Relaxed point defects in GaS (R-3m)

Each is one defect in a periodic cell, named by the atoms that it adds and removes. Nearby atoms may have rearranged, and its site needn't be the most stable one. Unless it was free, the lattice is the bulk crystal's, which may come from another functional.

One S vacancy (Ga64S63), relaxed in r2SCAN+rVV10:
127
Lattice="-14.3535 0 0 -7.1767 -12.4305 0 -7.1767 -4.1435 15.5041" pbc="T T T"
Ga -21.529 -12.426 1.195
Ga -17.943 -12.428 1.211
Ga -14.354 -12.426 1.215
Ga -10.761 -12.426 1.216
Ga -19.739 -9.317 1.21
Ga -16.151 -9.319 1.214
Ga -12.556 -9.318 1.215
Ga -8.967 -9.317 1.215
Ga -17.944 -6.208 1.216
Ga -14.353 -6.206 1.216
Ga -10.763 -6.208 1.217
Ga -7.176 -6.208 1.209
Ga -16.15 -3.099 1.216
Ga -12.555 -3.099 1.216
Ga -8.97 -3.101 1.211
Ga -5.384 -3.101 1.211
S -19.742 -11.392 2.278
S -16.15 -11.39 2.283
S -12.556 -11.39 2.284
S -8.96 -11.392 2.283
S -17.946 -8.281 2.283
S -14.354 -8.28 2.28
S -10.761 -8.281 2.285
S -7.175 -8.277 2.282
S -16.149 -5.169 2.285
S -12.558 -5.17 2.286
S -8.968 -5.17 2.283
S -5.384 -5.17 2.283
S -14.352 -2.058 2.28
S -10.761 -2.065 2.285
S -7.176 -2.066 2.284
S -3.59 -2.065 2.285
S -16.159 -9.331 5.45
S -12.544 -9.327 5.449
S -18.055 -12.436 5.501
S -14.354 -12.432 5.466
S -10.646 -12.431 5.501
S -19.793 -9.415 5.499
S -8.92 -9.398 5.498
S -17.942 -6.217 5.469
S -14.348 -6.206 5.451
S -10.753 -6.209 5.467
S -7.17 -6.221 5.488
S -8.974 -3.101 5.488
S -5.369 -3.102 5.483
S -16.089 -3.013 5.506
S -12.601 -3.027 5.5
Ga -16.195 -11.399 6.516
Ga -12.514 -11.395 6.514
Ga -17.968 -8.327 6.519
Ga -14.35 -8.288 6.51
Ga -10.741 -8.312 6.521
Ga -5.372 -5.177 6.55
Ga -16.126 -5.148 6.519
Ga -12.569 -5.15 6.522
Ga -7.17 -2.064 6.546
Ga -19.987 -11.535 6.55
Ga -8.734 -11.509 6.555
Ga -7.174 -8.295 6.56
Ga -8.966 -5.177 6.551
Ga -10.772 -2.064 6.561
Ga -3.573 -2.063 6.56
Ga -14.338 -1.828 6.562
Ga -16.155 -11.403 8.946
Ga -12.555 -11.402 8.944
Ga -17.957 -8.284 8.949
Ga -14.358 -8.286 8.94
Ga -25.116 -14.496 8.993
Ga -21.526 -14.451 9.012
Ga -17.947 -14.501 8.995
Ga -14.354 -14.499 8.98
Ga -23.283 -11.406 9.004
Ga -19.777 -11.411 8.996
Ga -21.536 -8.284 8.996
Ga -10.757 -8.28 8.953
Ga -19.739 -5.171 8.983
Ga -16.159 -5.167 8.951
Ga -12.552 -5.172 8.954
Ga -8.974 -5.174 8.985
S -16.145 -13.457 10.045
S -12.561 -13.455 10.045
S -17.948 -10.359 10.001
S -14.353 -10.358 10.004
S -10.76 -10.358 10.003
S -19.731 -7.243 10.046
S -16.151 -7.246 10.008
S -12.564 -7.25 10.013
S -14.354 -4.131 10.003
S -23.333 -13.465 10.098
S -19.724 -13.467 10.106
S -21.532 -10.337 10.108
S -8.982 -7.244 10.053
S -17.938 -4.141 10.05
S -10.772 -4.146 10.054
S -7.179 -4.136 10.053
S -25.111 -14.499 13.214
S -21.522 -14.498 13.218
S -17.932 -14.499 13.217
S -14.347 -14.495 13.208
S -23.317 -11.389 13.219
S -19.727 -11.39 13.222
S -16.141 -11.39 13.213
S -12.55 -11.389 13.211
S -21.522 -8.28 13.22
S -17.934 -8.283 13.215
S -14.345 -8.282 13.207
S -10.757 -8.283 13.216
S -19.726 -5.178 13.209
S -16.138 -5.175 13.212
S -12.551 -5.174 13.214
S -8.966 -5.177 13.21
Ga -23.317 -13.461 14.284
Ga -19.726 -13.462 14.286
Ga -16.138 -13.46 14.283
Ga -12.552 -13.46 14.279
Ga -21.521 -10.351 14.287
Ga -17.931 -10.352 14.287
Ga -14.345 -10.351 14.279
Ga -10.758 -10.352 14.285
Ga -19.726 -7.244 14.286
Ga -16.137 -7.246 14.28
Ga -12.552 -7.246 14.281
Ga -8.963 -7.244 14.286
Ga -17.933 -4.139 14.28
Ga -14.345 -4.139 14.285
Ga -10.755 -4.138 14.284
Ga -7.169 -4.139 14.267

One interstitial H atom (Ga24HS24, charge +1), loosely relaxed in r2SCAN+rVV10:
49
Lattice="-5.3825 9.3228 0 -7.1767 2.0717 -7.7521 -8.9709 1.0359 7.7521" pbc="T T T"
Ga -8.949 5.196 -6.543
Ga -10.74 8.294 -6.542
Ga -7.168 2.069 -6.072
S -10.753 6.217 -5.493
S -9.027 3.137 -5.411
S -12.56 9.248 -5.396
S -7.176 2.072 -2.3
S -3.588 2.069 -2.298
S -12.546 5.183 -2.296
S -8.963 5.179 -2.274
S -5.383 5.179 -2.293
S -14.356 8.285 -2.273
S -10.763 8.293 -2.282
S -7.236 8.254 -2.344
S -16.148 11.396 -2.279
Ga -12.542 3.128 -1.213
Ga -8.966 3.102 -1.21
Ga -5.387 3.102 -1.221
Ga -14.324 6.212 -1.213
Ga -10.756 6.222 -1.209
Ga -7.166 6.195 -1.205
Ga -16.146 9.327 -1.202
Ga -12.559 9.328 -1.216
Ga -8.988 9.341 -1.213
H -21.502 12.415 0
Ga -12.538 3.087 1.207
Ga -8.965 3.103 1.217
Ga -5.38 3.106 1.202
Ga -14.359 6.236 1.209
Ga -10.77 6.208 1.217
Ga -7.201 6.214 1.216
Ga -16.141 9.328 1.222
Ga -12.56 9.33 1.211
Ga -8.986 9.299 1.207
S -5.377 1.037 2.276
S -10.763 4.134 2.28
S -7.17 4.144 2.276
S -14.282 4.178 2.347
S -8.978 7.246 2.299
S -16.144 7.251 2.294
S -12.563 7.253 2.276
S -17.939 10.36 2.297
S -14.351 10.358 2.299
S -8.966 3.178 5.399
S -12.49 9.292 5.394
S -10.77 6.212 5.491
Ga -14.346 10.359 6.072
Ga -10.787 4.135 6.543
Ga -12.574 7.238 6.541

One interstitial H atom (Ga64HS64, charge -1), relaxed in r2SCAN+rVV10:
129
Lattice="-14.3534 0 0 -7.1767 -12.4304 0 -7.1767 -4.1435 15.5042" pbc="T T T"
Ga -21.536 -12.43 1.209
Ga -17.948 -12.432 1.209
Ga -14.36 -12.431 1.208
Ga -10.771 -12.432 1.215
Ga -19.743 -9.323 1.208
Ga -16.153 -9.323 1.208
Ga -12.568 -9.323 1.219
Ga -8.976 -9.322 1.219
Ga -17.949 -6.216 1.207
Ga -14.361 -6.217 1.218
Ga -10.772 -6.215 1.224
Ga -7.183 -6.217 1.218
Ga -16.155 -3.108 1.215
Ga -12.564 -3.106 1.219
Ga -8.978 -3.107 1.22
Ga -5.388 -3.108 1.214
S -19.741 -11.393 2.277
S -16.154 -11.393 2.277
S -12.566 -11.396 2.282
S -8.975 -11.395 2.281
S -17.947 -8.287 2.276
S -14.362 -8.287 2.286
S -10.771 -8.288 2.288
S -7.179 -8.287 2.286
S -16.156 -5.179 2.281
S -12.567 -5.178 2.287
S -8.975 -5.178 2.288
S -5.386 -5.179 2.281
S -14.36 -2.069 2.282
S -10.771 -2.068 2.287
S -7.181 -2.069 2.282
S -3.594 -2.071 2.284
S -12.568 -9.329 5.442
S -8.957 -9.33 5.44
S -14.358 -6.227 5.446
S -10.762 -6.22 5.418
S -7.167 -6.227 5.448
S -12.555 -3.103 5.443
S -8.971 -3.103 5.446
S -21.534 -12.439 5.462
S -17.94 -12.444 5.466
S -14.347 -12.437 5.458
S -10.763 -12.431 5.458
S -19.741 -9.325 5.467
S -16.14 -9.325 5.466
S -17.939 -6.216 5.458
S -16.143 -3.114 5.458
S -5.382 -3.114 5.457
Ga -19.737 -11.402 6.521
Ga -16.142 -11.401 6.519
Ga -12.558 -11.388 6.532
Ga -8.969 -11.388 6.534
Ga -17.939 -8.287 6.52
Ga -14.339 -8.284 6.54
Ga -10.76 -8.292 6.511
Ga -7.188 -8.284 6.54
Ga -16.139 -5.189 6.533
Ga -12.554 -5.184 6.514
Ga -8.97 -5.184 6.515
Ga -5.384 -5.188 6.533
Ga -14.344 -2.081 6.534
Ga -10.764 -2.092 6.538
Ga -7.179 -2.077 6.532
Ga -3.585 -2.074 6.524
H -10.771 -6.225 8.417
Ga -19.753 -11.403 8.947
Ga -16.145 -11.402 8.945
Ga -17.948 -8.279 8.946
Ga -10.769 -8.052 8.931
Ga -12.375 -5.294 8.937
Ga -9.165 -5.293 8.935
Ga -25.124 -14.503 8.955
Ga -21.535 -14.541 8.965
Ga -17.947 -14.516 8.977
Ga -14.357 -14.536 8.963
Ga -23.364 -11.373 8.965
Ga -12.534 -11.374 8.964
Ga -21.546 -8.283 8.98
Ga -14.352 -8.284 8.98
Ga -19.768 -5.163 8.963
Ga -16.123 -5.165 8.965
S -23.326 -13.463 10.006
S -19.748 -13.462 10.019
S -16.146 -13.461 10.017
S -12.565 -13.463 10.009
S -21.534 -10.368 10.02
S -17.948 -10.36 10.001
S -14.363 -10.368 10.019
S -10.774 -10.313 9.996
S -16.164 -7.251 10.02
S -19.731 -7.249 10.018
S -14.325 -4.168 9.998
S -7.213 -4.163 9.993
S -17.945 -4.144 10.011
S -12.629 -7.288 10.136
S -8.911 -7.284 10.138
S -10.768 -4.076 10.132
S -25.114 -14.503 13.212
S -21.524 -14.501 13.215
S -17.937 -14.498 13.229
S -14.351 -14.501 13.214
S -23.317 -11.394 13.214
S -19.731 -11.395 13.225
S -16.145 -11.394 13.224
S -12.558 -11.394 13.214
S -21.522 -8.289 13.228
S -17.937 -8.289 13.225
S -14.353 -8.289 13.229
S -10.76 -8.286 13.22
S -19.731 -5.182 13.214
S -16.144 -5.183 13.215
S -12.554 -5.18 13.22
S -8.966 -5.18 13.221
Ga -23.319 -13.465 14.28
Ga -19.734 -13.465 14.293
Ga -16.139 -13.464 14.293
Ga -12.554 -13.465 14.279
Ga -21.526 -10.361 14.292
Ga -17.937 -10.358 14.296
Ga -14.348 -10.361 14.292
Ga -10.76 -10.36 14.279
Ga -12.554 -7.25 14.288
Ga -19.728 -7.248 14.293
Ga -16.145 -7.248 14.294
Ga -8.965 -7.25 14.289
Ga -17.937 -4.143 14.28
Ga -14.35 -4.142 14.28
Ga -10.759 -4.143 14.289
Ga -7.169 -4.141 14.28

One interstitial H atom (Ga64HS64, atomic moments summing to 0.6 μB), relaxed in r2SCAN+rVV10:
129
Lattice="-14.3534 0 0 -7.1767 -12.4304 0 -7.1767 -4.1435 15.5042" pbc="T T T"
Ga -21.534 -12.43 1.217
Ga -17.948 -12.433 1.213
Ga -14.36 -12.431 1.217
Ga -10.771 -12.431 1.221
Ga -19.743 -9.323 1.213
Ga -16.152 -9.322 1.212
Ga -12.567 -9.324 1.215
Ga -8.974 -9.324 1.215
Ga -17.948 -6.217 1.217
Ga -14.362 -6.22 1.214
Ga -10.77 -6.217 1.215
Ga -7.181 -6.219 1.215
Ga -16.153 -3.108 1.223
Ga -12.562 -3.104 1.214
Ga -8.978 -3.105 1.216
Ga -5.388 -3.108 1.221
S -19.738 -11.392 2.282
S -16.155 -11.392 2.281
S -12.565 -11.393 2.286
S -8.974 -11.393 2.286
S -17.946 -8.289 2.282
S -14.358 -8.287 2.288
S -10.77 -8.289 2.282
S -7.181 -8.287 2.288
S -16.151 -5.181 2.286
S -12.567 -5.177 2.278
S -8.974 -5.178 2.281
S -5.388 -5.18 2.286
S -14.355 -2.071 2.286
S -10.769 -2.071 2.289
S -7.183 -2.07 2.286
S -3.593 -2.071 2.29
S -10.761 -6.217 5.344
S -21.525 -12.431 5.444
S -14.351 -12.434 5.443
S -17.94 -6.219 5.444
S -17.937 -12.44 5.474
S -10.76 -12.433 5.451
S -19.738 -9.321 5.475
S -16.138 -9.322 5.473
S -12.561 -9.322 5.477
S -8.961 -9.32 5.478
S -14.349 -6.225 5.475
S -7.177 -6.223 5.474
S -16.143 -3.111 5.451
S -12.549 -3.108 5.477
S -8.974 -3.11 5.475
S -5.38 -3.111 5.451
Ga -19.736 -11.399 6.529
Ga -16.137 -11.4 6.529
Ga -12.558 -11.41 6.525
Ga -8.964 -11.407 6.525
Ga -17.937 -8.281 6.53
Ga -10.762 -8.249 6.485
Ga -16.155 -5.179 6.525
Ga -12.523 -5.202 6.487
Ga -9.001 -5.201 6.493
Ga -5.37 -5.179 6.525
Ga -14.357 -2.064 6.525
Ga -7.166 -2.067 6.525
Ga -3.584 -2.074 6.52
Ga -14.353 -8.29 6.56
Ga -7.169 -8.286 6.56
Ga -10.759 -2.072 6.56
H -10.796 -6.24 8.197
Ga -25.12 -14.503 8.956
Ga -21.535 -14.505 8.953
Ga -17.944 -14.501 8.993
Ga -14.354 -14.506 8.954
Ga -23.329 -11.396 8.953
Ga -19.745 -11.4 8.96
Ga -16.146 -11.401 8.96
Ga -12.559 -11.396 8.953
Ga -21.53 -8.289 8.992
Ga -17.946 -8.281 8.961
Ga -14.363 -8.292 8.993
Ga -10.769 -8.119 8.961
Ga -12.421 -5.263 8.962
Ga -9.099 -5.253 8.961
Ga -19.74 -5.178 8.953
Ga -16.149 -5.178 8.952
S -10.766 -10.307 9.948
S -23.328 -13.467 10.027
S -19.748 -13.463 10.036
S -16.14 -13.463 10.037
S -12.559 -13.466 10.025
S -21.535 -10.369 10.036
S -17.945 -10.359 10.017
S -14.355 -10.371 10.036
S -19.73 -7.244 10.037
S -16.16 -7.244 10.037
S -14.314 -4.168 9.951
S -7.214 -4.164 9.961
S -17.943 -4.141 10.025
S -12.606 -7.276 10.119
S -8.933 -7.269 10.115
S -10.763 -4.102 10.114
S -25.114 -14.503 13.218
S -21.525 -14.504 13.215
S -17.937 -14.502 13.225
S -14.349 -14.504 13.216
S -23.322 -11.394 13.213
S -19.731 -11.396 13.219
S -16.143 -11.395 13.218
S -12.553 -11.394 13.215
S -21.524 -8.288 13.227
S -17.937 -8.288 13.219
S -14.35 -8.288 13.226
S -10.76 -8.287 13.226
S -19.733 -5.179 13.214
S -16.141 -5.179 13.215
S -12.555 -5.18 13.224
S -8.965 -5.18 13.226
Ga -23.318 -13.464 14.283
Ga -19.733 -13.466 14.288
Ga -16.139 -13.465 14.288
Ga -12.554 -13.465 14.284
Ga -21.527 -10.362 14.287
Ga -17.936 -10.359 14.287
Ga -14.347 -10.362 14.288
Ga -10.76 -10.36 14.288
Ga -12.554 -7.25 14.294
Ga -8.965 -7.25 14.295
Ga -19.728 -7.246 14.287
Ga -16.144 -7.248 14.288
Ga -17.937 -4.144 14.283
Ga -14.35 -4.142 14.288
Ga -10.76 -4.143 14.294
Ga -7.169 -4.141 14.289

Ge in place of one Ga atom (Ga23GeS24, charge -1), loosely relaxed in r2SCAN+rVV10:
48
Lattice="-5.3825 9.3228 0 -7.1767 2.0717 -7.7521 -8.9709 1.0359 7.7521" pbc="T T T"
Ga -8.907 5.068 -6.678
Ge -12.532 11.156 -6.701
Ga -10.852 8.231 -6.389
S -8.888 3.027 -5.572
S -10.685 6.06 -5.525
S -12.543 8.842 -5.007
S -7.165 2.119 -2.301
S -3.606 2.097 -2.325
S -12.543 5.213 -2.328
S -10.75 8.308 -2.267
S -7.153 8.349 -2.254
S -14.372 8.382 -2.271
S -16.141 11.449 -2.326
S -8.904 5.244 -2.206
S -5.383 5.239 -2.22
Ga -14.41 6.245 -1.354
Ga -12.579 3.133 -1.26
Ga -8.968 3.134 -1.226
Ga -5.371 3.136 -1.211
Ga -10.759 6.234 -1.217
Ga -8.955 9.35 -1.221
Ga -16.178 9.395 -1.217
Ga -12.549 9.372 -1.233
Ga -7.109 6.324 -1.087
Ga -14.409 6.147 1.078
Ga -8.992 3.05 1.191
Ga -5.36 3.041 1.21
Ga -12.574 3.064 1.17
Ga -10.767 6.195 1.196
Ga -16.175 9.307 1.203
Ga -12.563 9.298 1.19
Ga -8.959 9.269 1.204
Ga -7.064 6.188 1.36
S -7.195 4.022 2.244
S -14.399 4.103 2.18
S -10.794 4.116 2.238
S -16.153 7.196 2.196
S -12.608 7.202 2.195
S -5.375 0.971 2.284
S -8.979 7.21 2.293
S -17.941 10.338 2.301
S -14.367 10.309 2.272
S -8.986 3.392 5.088
S -10.846 6.347 5.516
S -12.598 9.387 5.472
Ga -8.969 1.437 6.422
Ga -10.733 4.196 6.4
Ga -12.634 7.376 6.665

Ge in place of one Ga atom (Ga23GeS24, charge -3), loosely relaxed in r2SCAN+rVV10:
48
Lattice="-5.3825 9.3228 0 -7.1767 2.0717 -7.7521 -8.9709 1.0359 7.7521" pbc="T T T"
Ga -10.75 8.452 -6.668
Ga -8.898 5.018 -6.469
S -12.472 9.721 -5.819
S -10.754 6.366 -5.619
S -9.286 3.273 -5.131
S -7.444 8.121 -2.593
S -7.172 2.012 -2.305
S -5.408 5.169 -2.295
S -3.564 1.999 -2.249
S -12.629 5.064 -2.167
S -9.034 5.087 -2.25
S -14.382 8.192 -2.245
S -10.809 8.215 -2.192
S -16.215 11.322 -2.143
Ga -5.389 3.076 -1.264
Ga -7.243 6.205 -1.287
Ga -9.035 2.982 -1.231
Ga -10.825 6.097 -1.153
Ga -8.939 9.244 -1.182
Ga -16.153 9.291 -1.202
Ga -12.626 9.275 -1.219
Ga -14.415 6.086 -1.117
Ga -13.456 3.276 -0.775
Ge -15.843 3.6 0.515
Ga -5.317 3.172 1.145
Ga -7.08 6.418 1.122
Ga -8.868 3.143 1.18
Ga -16.14 9.238 1.214
Ga -12.57 9.338 1.181
Ga -14.339 6.027 1.333
Ga -10.705 6.213 1.26
Ga -8.868 9.412 1.273
Ga -12.436 3.181 1.393
S -5.426 1.093 2.178
S -7.068 4.28 2.168
S -12.486 7.299 2.243
S -16.116 7.189 2.328
S -8.914 7.295 2.265
S -17.908 10.321 2.269
S -14.352 10.363 2.257
S -10.54 4.174 2.366
S -13.954 4.27 2.699
S -12.462 9.191 5.148
S -8.972 3.083 5.369
S -10.75 6.104 5.503
Ga -14.467 10.064 6.069
Ga -12.523 7.277 6.422
Ga -10.712 4.019 6.597

Ge in place of one Ga atom (Ga23GeS24, charge -2, atomic moments summing to 0.5 μB), loosely relaxed in r2SCAN+rVV10:
48
Lattice="-5.3825 9.3228 0 -7.1767 2.0717 -7.7521 -8.9709 1.0359 7.7521" pbc="T T T"
Ge -12.654 10.946 -6.84
Ga -8.89 5.06 -6.625
Ga -10.878 8.308 -6.371
S -8.815 3.011 -5.583
S -10.655 6.085 -5.544
S -12.546 8.66 -4.912
S -7.241 8.249 -2.449
S -7.172 2.104 -2.326
S -3.578 2.079 -2.3
S -12.567 5.218 -2.312
S -8.961 5.197 -2.28
S -5.372 5.218 -2.263
S -16.198 11.436 -2.309
S -10.76 8.309 -2.237
S -14.399 8.37 -2.224
Ga -8.991 3.114 -1.256
Ga -14.396 6.242 -1.26
Ga -12.631 3.142 -1.212
Ga -5.373 3.128 -1.228
Ga -10.76 6.215 -1.224
Ga -7.146 6.277 -1.16
Ga -8.904 9.304 -1.237
Ga -16.214 9.395 -1.188
Ga -12.564 9.379 -1.221
Ga -8.965 3.075 1.157
Ga -5.345 3.091 1.196
Ga -12.658 3.157 1.231
Ga -14.362 6.153 1.182
Ga -10.72 6.219 1.196
Ga -16.197 9.335 1.229
Ga -12.526 9.348 1.194
Ga -8.861 9.288 1.187
Ga -7.006 6.369 1.288
S -5.328 1.017 2.241
S -10.749 4.132 2.211
S -7.194 4.062 2.17
S -16.147 7.237 2.224
S -12.547 7.269 2.195
S -8.95 7.246 2.293
S -14.363 10.338 2.251
S -17.961 10.391 2.303
S -14.296 4.236 2.35
S -8.956 3.346 5.175
S -10.853 6.31 5.538
S -12.616 9.374 5.457
Ga -9.105 1.299 6.341
Ga -10.721 4.17 6.457
Ga -12.653 7.363 6.663

Ge in place of one Ga atom (Ga63GeS64, charge +1), relaxed in r2SCAN+rVV10:
128
Lattice="-14.3534 0 0 -7.1767 -12.4304 0 -7.1767 -4.1435 15.5042" pbc="T T T"
Ga -17.908 -12.455 1.203
Ga -10.808 -12.454 1.203
Ge -21.53 -12.427 1.164
Ga -14.36 -12.434 1.231
Ga -19.743 -9.276 1.202
Ga -16.153 -9.323 1.217
Ga -12.568 -9.323 1.218
Ga -8.972 -9.276 1.201
Ga -17.951 -6.213 1.23
Ga -14.361 -6.217 1.217
Ga -10.768 -6.214 1.231
Ga -7.184 -6.199 1.227
Ga -16.192 -3.128 1.202
Ga -12.522 -3.128 1.201
Ga -8.965 -3.116 1.226
Ga -5.399 -3.114 1.224
S -19.78 -11.415 2.244
S -8.93 -11.417 2.239
S -14.356 -2.019 2.239
S -16.164 -11.391 2.302
S -12.554 -11.391 2.302
S -17.951 -8.296 2.302
S -14.36 -8.286 2.291
S -10.767 -8.298 2.301
S -7.182 -8.282 2.293
S -16.146 -5.17 2.301
S -12.573 -5.169 2.3
S -8.977 -5.178 2.304
S -5.388 -5.177 2.302
S -10.768 -2.072 2.294
S -7.181 -2.071 2.301
S -3.593 -2.071 2.292
S -21.528 -12.433 5.477
S -17.944 -12.43 5.469
S -14.351 -12.433 5.471
S -10.758 -12.431 5.469
S -19.733 -9.331 5.469
S -16.145 -9.326 5.47
S -12.556 -9.326 5.47
S -8.968 -9.331 5.469
S -17.938 -6.218 5.471
S -14.35 -6.218 5.47
S -10.762 -6.218 5.471
S -7.174 -6.219 5.469
S -16.14 -3.108 5.469
S -12.561 -3.108 5.469
S -8.969 -3.109 5.469
S -5.378 -3.109 5.469
Ga -19.733 -11.397 6.55
Ga -16.146 -11.396 6.54
Ga -12.555 -11.396 6.54
Ga -17.939 -8.29 6.54
Ga -14.35 -8.289 6.54
Ga -10.761 -8.289 6.54
Ga -7.173 -8.29 6.538
Ga -16.143 -5.18 6.54
Ga -12.556 -5.18 6.54
Ga -8.967 -5.18 6.538
Ga -5.379 -5.18 6.538
Ga -14.35 -2.073 6.55
Ga -10.764 -2.072 6.538
Ga -7.173 -2.074 6.538
Ga -3.583 -2.072 6.538
Ga -8.968 -11.396 6.55
Ga -25.123 -14.502 8.974
Ga -21.537 -14.503 8.983
Ga -17.951 -14.502 8.974
Ga -14.361 -14.503 8.972
Ga -23.331 -11.397 8.983
Ga -19.743 -11.397 8.983
Ga -16.156 -11.396 8.974
Ga -12.565 -11.396 8.974
Ga -21.537 -8.291 8.974
Ga -17.949 -8.291 8.974
Ga -14.361 -8.289 8.973
Ga -10.772 -8.29 8.974
Ga -19.742 -5.181 8.972
Ga -16.154 -5.18 8.975
Ga -12.567 -5.18 8.974
Ga -8.978 -5.181 8.972
S -16.154 -13.467 10.043
S -12.566 -13.467 10.043
S -17.948 -10.359 10.048
S -14.36 -10.36 10.042
S -10.772 -10.359 10.047
S -19.743 -7.251 10.043
S -16.155 -7.251 10.042
S -12.565 -7.251 10.041
S -8.976 -7.251 10.042
S -17.949 -4.143 10.043
S -14.36 -4.144 10.047
S -10.77 -4.143 10.042
S -7.183 -4.144 10.043
S -23.332 -13.467 10.05
S -19.741 -13.467 10.051
S -21.536 -10.358 10.05
S -25.11 -14.501 13.21
S -21.528 -14.505 13.213
S -17.945 -14.5 13.21
S -14.35 -14.49 13.237
S -23.323 -11.397 13.212
S -19.734 -11.398 13.213
S -16.148 -11.39 13.218
S -12.556 -11.389 13.217
S -21.527 -8.297 13.21
S -17.935 -8.295 13.218
S -14.351 -8.289 13.224
S -10.766 -8.293 13.218
S -19.721 -5.187 13.236
S -16.138 -5.185 13.218
S -12.562 -5.182 13.219
S -8.982 -5.19 13.231
Ga -7.177 -4.146 14.159
Ga -23.311 -13.461 14.286
Ga -19.744 -13.462 14.287
Ga -16.174 -13.448 14.279
Ga -12.526 -13.446 14.279
Ga -21.528 -10.373 14.286
Ga -17.948 -10.365 14.295
Ga -14.351 -10.356 14.296
Ga -10.755 -10.364 14.294
Ga -19.731 -7.286 14.278
Ga -16.143 -7.255 14.295
Ga -12.558 -7.253 14.294
Ga -8.968 -7.286 14.279
Ga -17.906 -4.128 14.279
Ga -14.35 -4.136 14.295
Ga -10.791 -4.127 14.28

Ge in place of one Ga atom (Ga63GeS64, atomic moments summing to 0.6 μB), relaxed in r2SCAN+rVV10:
128
Lattice="-14.3534 0 0 -7.1767 -12.4304 0 -7.1767 -4.1435 15.5042" pbc="T T T"
Ge -21.521 -12.571 1.143
Ga -19.781 -9.342 1.13
Ga -8.935 -9.345 1.13
Ga -17.941 -12.458 1.194
Ga -10.774 -12.463 1.196
Ga -14.358 -12.442 1.214
Ga -16.158 -9.337 1.193
Ga -12.56 -9.342 1.192
Ga -17.951 -6.241 1.204
Ga -14.353 -6.237 1.229
Ga -10.755 -6.242 1.202
Ga -7.18 -6.215 1.189
Ga -8.973 -3.112 1.225
Ga -5.385 -3.112 1.228
Ga -16.11 -3.136 1.306
Ga -12.598 -3.134 1.304
S -19.784 -11.416 2.22
S -8.92 -11.425 2.215
S -17.981 -8.332 2.235
S -10.736 -8.334 2.236
S -7.181 -8.297 2.243
S -16.165 -11.402 2.275
S -12.548 -11.406 2.276
S -14.355 -8.317 2.272
S -16.167 -5.237 2.302
S -12.54 -5.239 2.302
S -8.969 -5.192 2.276
S -5.387 -5.194 2.275
S -10.767 -2.075 2.3
S -7.18 -2.074 2.299
S -3.59 -2.079 2.303
S -14.356 -2.267 2.542
S -21.527 -12.416 5.47
S -17.942 -12.416 5.464
S -14.351 -12.414 5.464
S -10.758 -12.414 5.464
S -19.734 -9.313 5.463
S -16.145 -9.305 5.46
S -12.554 -9.305 5.46
S -8.966 -9.311 5.464
S -17.94 -6.202 5.463
S -14.348 -6.198 5.465
S -10.759 -6.203 5.465
S -7.173 -6.203 5.462
S -16.15 -3.099 5.474
S -12.55 -3.097 5.473
S -8.966 -3.094 5.465
S -5.381 -3.092 5.463
Ga -19.733 -11.379 6.541
Ga -16.147 -11.375 6.53
Ga -12.554 -11.375 6.53
Ga -8.966 -11.378 6.541
Ga -17.941 -8.272 6.531
Ga -14.35 -8.269 6.531
Ga -10.759 -8.272 6.535
Ga -7.172 -8.272 6.534
Ga -16.146 -5.169 6.536
Ga -12.552 -5.168 6.539
Ga -8.965 -5.165 6.534
Ga -5.379 -5.163 6.531
Ga -14.349 -2.06 6.533
Ga -10.758 -2.057 6.536
Ga -7.173 -2.055 6.533
Ga -3.587 -2.055 6.535
Ga -25.12 -14.476 8.965
Ga -21.533 -14.479 8.966
Ga -17.946 -14.477 8.966
Ga -14.357 -14.474 8.966
Ga -23.327 -11.37 8.974
Ga -19.74 -11.368 8.974
Ga -16.153 -11.366 8.963
Ga -12.56 -11.365 8.963
Ga -21.533 -8.263 8.969
Ga -17.946 -8.262 8.966
Ga -14.357 -8.262 8.966
Ga -10.767 -8.264 8.97
Ga -19.738 -5.157 8.964
Ga -16.151 -5.16 8.968
Ga -12.562 -5.16 8.972
Ga -8.974 -5.158 8.967
S -23.326 -13.443 10.038
S -19.74 -13.442 10.037
S -16.153 -13.436 10.03
S -12.558 -13.436 10.029
S -21.533 -10.332 10.043
S -17.944 -10.331 10.039
S -14.356 -10.334 10.033
S -10.768 -10.333 10.041
S -19.738 -7.225 10.037
S -16.151 -7.23 10.041
S -12.562 -7.231 10.04
S -8.972 -7.227 10.039
S -17.945 -4.118 10.034
S -14.357 -4.12 10.035
S -10.767 -4.118 10.036
S -7.178 -4.118 10.032
S -14.348 -14.343 12.998
S -25.111 -14.494 13.191
S -21.529 -14.497 13.198
S -17.945 -14.492 13.193
S -23.313 -11.377 13.214
S -19.738 -11.378 13.208
S -16.16 -11.34 13.182
S -12.539 -11.34 13.183
S -21.526 -8.264 13.25
S -14.347 -8.259 13.215
S -19.75 -5.155 13.238
S -16.145 -5.17 13.21
S -12.56 -5.17 13.214
S -8.959 -5.16 13.243
S -17.972 -8.238 13.266
S -10.728 -8.241 13.264
Ga -7.179 -3.938 14.144
Ga -16.125 -13.434 14.198
Ga -12.572 -13.433 14.199
Ga -23.319 -13.455 14.267
Ga -19.737 -13.455 14.266
Ga -21.523 -10.346 14.3
Ga -17.949 -10.335 14.279
Ga -14.35 -10.337 14.26
Ga -10.75 -10.334 14.283
Ga -16.143 -7.232 14.298
Ga -12.552 -7.232 14.301
Ga -17.94 -4.128 14.269
Ga -14.354 -4.13 14.28
Ga -10.766 -4.126 14.272
Ga -19.772 -7.208 14.362
Ga -8.93 -7.213 14.363
